Relaxed surfaces of AlN (P63mc)

Miller indices refer to the conventional cell with roughly a = 3.1 Å, c = 10.0 Å. A slab's termination, or an adsorbate's site, needn't be the most stable one. Unless it was free, the lattice is the bulk crystal's, which may come from another functional.

A (11-20) slab (28 Al and 28 N atoms), relaxed in r2SCAN+rVV10:
56
Lattice="5.3589 0 0 0 10.0227 0 0 0 23.2019" pbc="T T F"
N 0.041 1.852 6.964
N 1.812 4.358 6.976
N 5.318 6.864 6.964
N 3.547 9.37 6.976
Al 5.171 0.09 7.124
Al 0.188 5.101 7.124
Al 1.653 2.594 7.156
Al 3.706 7.606 7.156
N 2.702 1.876 8.502
Al 4.481 2.503 8.455
N 4.495 4.384 8.489
Al 2.716 4.989 8.459
N 2.656 6.887 8.502
Al 0.878 7.514 8.455
N 0.864 9.395 8.489
Al 2.643 10 8.459
N 0.005 1.891 10.048
N 1.816 4.395 10.049
N 5.354 6.902 10.048
N 3.543 9.406 10.049
Al 1.798 2.506 10.065
Al 0.024 5 10.061
Al 3.561 7.517 10.065
Al 5.335 10.011 10.061
N 2.69 1.885 11.601
Al 4.478 2.504 11.601
N 4.484 4.393 11.601
Al 2.695 4.997 11.601
N 2.669 6.896 11.601
Al 0.881 7.515 11.601
N 0.875 9.404 11.601
Al 2.664 10.009 11.601
Al 1.798 2.506 13.137
Al 0.024 5 13.141
Al 3.561 7.517 13.137
Al 5.335 10.011 13.141
N 0.005 1.891 13.154
N 1.816 4.395 13.153
N 5.354 6.902 13.154
N 3.543 9.406 13.153
N 2.702 1.876 14.7
Al 4.481 2.503 14.747
N 4.495 4.384 14.713
Al 2.716 4.989 14.743
N 2.656 6.887 14.7
Al 0.878 7.514 14.747
N 0.864 9.395 14.713
Al 2.643 10 14.743
Al 1.653 2.594 16.046
Al 3.706 7.606 16.046
Al 5.171 0.09 16.078
Al 0.188 5.101 16.078
N 0.041 1.852 16.238
N 1.812 4.358 16.226
N 5.318 6.864 16.238
N 3.547 9.37 16.226

A (21-30) slab (44 Al and 44 N atoms), relaxed in r2SCAN+rVV10:
88
Lattice="8.1859 0 0 0 10.0227 0 0 0 24.7226" pbc="T T F"
N 0.594 9.364 6.969
Al 0.725 7.626 7.176
N 2.42 1.864 7.311
N 2.324 6.849 7.292
Al 2.143 0.107 7.42
Al 2.546 5.097 7.496
N 4.16 4.356 7.671
Al 3.96 2.585 7.821
N 5.834 9.383 7.986
Al 7.519 0.101 8.111
N 7.562 6.799 8.195
Al 5.907 7.642 8.185
N 7.627 1.927 8.34
Al 7.696 4.986 8.531
Al 1.157 2.473 8.552
N 1.22 4.381 8.606
Al 2.943 7.526 8.923
N 2.925 9.399 8.958
Al 4.727 4.977 9.311
N 4.682 6.875 9.317
Al 4.687 10.014 9.263
N 4.716 1.884 9.35
Al 6.488 2.471 9.633
N 6.461 4.383 9.704
Al 0.021 7.551 10.034
N 8.171 9.403 9.962
Al 1.73 0.001 10.306
N 1.775 1.902 10.332
N 1.76 6.886 10.305
Al 1.8 4.986 10.368
Al 3.522 2.496 10.691
N 3.546 4.391 10.685
Al 5.25 7.527 11.025
N 5.243 9.404 11.001
N 7.012 6.894 11.333
Al 7.006 10.013 11.308
N 7.021 1.888 11.374
Al 7.032 4.994 11.403
Al 0.593 2.499 11.668
N 0.606 4.393 11.693
Al 2.329 7.513 12.01
N 2.328 9.402 11.995
N 4.082 6.894 12.347
Al 4.081 10.008 12.342
N 4.104 1.883 12.375
Al 4.105 4.997 12.381
Al 5.857 2.501 12.712
N 5.858 4.391 12.728
N 7.58 9.404 13.03
Al 7.593 7.511 13.054
N 1.165 6.899 13.349
Al 1.154 10.006 13.32
N 1.174 1.883 13.389
Al 1.18 5.001 13.415
Al 2.936 2.515 13.697
N 2.943 4.393 13.722
Al 4.663 7.508 14.032
N 4.64 9.402 14.038
N 6.425 1.875 14.418
Al 6.456 5.013 14.416
N 6.411 6.913 14.391
Al 6.386 9.998 14.354
Al 8.165 2.539 14.689
N 0.015 4.391 14.761
N 1.725 9.394 15.019
Al 1.698 7.482 15.09
N 3.504 1.864 15.406
N 3.47 6.895 15.372
Al 3.458 9.989 15.412
Al 3.499 5.003 15.459
Al 5.243 2.515 15.799
N 5.261 4.387 15.765
N 6.965 9.392 16.116
Al 7.029 7.484 16.17
Al 0.49 9.998 16.191
N 0.559 6.939 16.382
N 0.624 1.787 16.527
Al 2.279 2.63 16.537
Al 0.667 5.112 16.612
N 2.352 4.372 16.737
Al 4.226 7.597 16.902
N 4.026 9.367 17.051
Al 5.64 0.085 17.227
Al 6.043 5.118 17.303
N 5.862 1.838 17.431
N 5.766 6.875 17.412
Al 7.461 2.615 17.547
N 7.592 4.353 17.754

A (10-10) slab (16 Al and 16 N atoms), relaxed in r2SCAN+rVV10:
32
Lattice="3.094 0 0 0 10.0227 0 0 0 23.7447" pbc="T T F"
N 0 9.381 6.985
Al 0 7.66 7.18
Al 1.547 0.133 7.626
N 1.547 6.76 7.715
N 1.547 1.958 7.919
Al 1.547 4.951 8.109
Al 0 2.438 8.703
N 0 4.379 8.814
N 1.547 9.404 9.593
Al 1.547 7.567 9.675
Al 0 0.004 10.446
N 0 6.88 10.487
N 0 1.894 10.577
Al 0 4.987 10.635
Al 1.547 2.496 11.424
N 1.547 4.389 11.475
Al 0 7.508 12.321
N 0 9.4 12.27
Al 1.547 9.999 13.11
N 1.547 6.905 13.168
N 1.547 1.868 13.258
Al 1.547 5.016 13.299
Al 0 2.556 14.07
N 0 4.392 14.151
N 1.547 9.39 14.931
Al 1.547 7.45 15.041
Al 0 9.963 15.635
N 0 6.969 15.826
N 0 1.749 16.03
Al 0 5.144 16.119
Al 1.547 2.649 16.565
N 1.547 4.369 16.759

A (20-21) slab (32 Al and 32 N atoms), relaxed in r2SCAN+rVV10 with the first 24 atoms held:
64
Lattice="3.094 0 0 1.547 20.2238 0 0 0 24.5722" pbc="T T F"
N 3.094 6.134 10.419
Al 1.547 1.661 10.722
Al 3.094 9.219 10.832
Al 1.547 16.799 10.944
N 1.547 3.533 10.973
N 3.094 11.102 11.083
N 1.547 18.671 11.194
Al 3.094 14.186 11.496
N 3.094 16.069 11.747
Al 1.547 11.595 12.05
Al 3.094 19.154 12.16
Al 3.094 6.51 12.272
N 1.547 13.467 12.301
N 1.547 0.812 12.411
N 3.094 8.381 12.522
Al 1.547 3.897 12.824
N 1.547 5.779 13.075
Al 3.094 1.306 13.378
Al 1.547 8.864 13.487
N 3.094 3.178 13.628
Al 3.094 16.444 13.6
N 1.547 10.747 13.739
N 3.094 18.316 13.85
Al 1.547 13.831 14.151
N 1.547 2.482 7.082
Al 3.094 7.284 7.182
N 3.094 9.032 7.291
Al 1.547 4.371 7.631
N 1.547 6.335 7.573
Al 3.094 2.158 7.991
Al 1.547 9.701 8.013
N 3.094 4.04 8.494
N 1.547 11.557 8.466
Al 3.094 17.144 8.485
N 3.094 18.872 8.643
N 1.547 16.19 8.897
Al 1.547 14.294 8.955
Al 3.094 11.852 9.335
Al 1.547 19.527 9.409
Al 1.547 6.879 9.619
N 3.094 1.172 9.695
N 3.094 13.773 9.681
N 1.547 8.742 9.875
Al 3.094 4.271 10.268
N 1.547 15.691 14.318
Al 3.094 11.287 14.662
Al 1.547 6.094 14.95
Al 1.547 18.773 14.871
N 3.094 13.137 14.989
N 3.094 0.408 15.138
N 1.547 8.043 15.163
Al 3.094 3.71 15.686
N 3.094 5.591 15.72
Al 1.547 1.222 15.805
Al 3.094 8.39 15.976
Al 1.547 15.928 16.126
N 1.547 2.895 16.254
N 3.094 10.22 16.521
N 1.547 17.816 16.547
Al 3.094 13.544 16.991
N 3.094 15.48 17.011
Al 1.547 11.035 17.149
N 1.547 12.741 17.541
Al 3.094 17.393 17.504
